Relaxed structures from a DFT study of these cases:
- bulk tetragonal (P4mm) BaTiO3; stress-free
- bulk fcc Pt; stress-free
- a shorted capacitor of tetragonal (P4mm) BaTiO3 (001) between Pt(001) electrodes; 13 cation planes thick, ending in TiO2, fcc Pt strained to fit the film, abrupt single-domain model

They can include metastable forms, forms that only their symmetry keeps from distorting, and reference structures, such as a clean host or a free molecule. Many lattices were held, and may come from another functional. Learned potentials proposed many of the starting structures, and made any amorphous part.

A periodic stack of film and electrode (6 Ba, 20 O, 10 Pt and 7 Ti atoms), relaxed in r2SCAN+rVV10 with its third lattice vector free:
43
Lattice="3.9652 0 0 0 3.9652 0 0 0 36.0981" pbc="T T T"
Ba 0 0 0.005
O 1.983 0 1.974
O 0 1.983 1.974
Ti 1.983 1.983 2.059
O 1.983 1.983 3.949
Ba 0 0 4.018
O 1.983 0 5.995
O 0 1.983 5.995
Ti 1.983 1.983 6.082
Ba 0 0 8.038
O 1.983 1.983 7.97
O 1.983 0 10.014
O 0 1.983 10.014
Ti 1.983 1.983 10.1
O 1.983 1.983 11.991
Ba 0 0 12.057
O 1.983 0 14.033
O 0 1.983 14.033
Ti 1.983 1.983 14.116
O 1.983 1.983 16.013
Ba 0 0 16.074
O 1.983 0 18.049
O 0 1.983 18.049
Ti 1.983 1.983 18.122
O 1.983 1.983 20.037
Ba 0 0 20.082
O 1.983 0 21.98
O 0 1.983 21.98
Ti 1.983 1.983 22.089
Pt 1.983 0 24.115
Pt 0 1.983 24.115
Pt 0 0 26.139
Pt 1.983 1.983 26.1
Pt 1.983 0 28.063
Pt 0 1.983 28.063
Pt 0 0 29.992
Pt 1.983 1.983 30.024
Pt 1.983 0 32.008
Pt 0 1.983 32.008
O 1.983 0 34.118
O 0 1.983 34.118
Ti 1.983 1.983 34.128
O 1.983 1.983 36.029
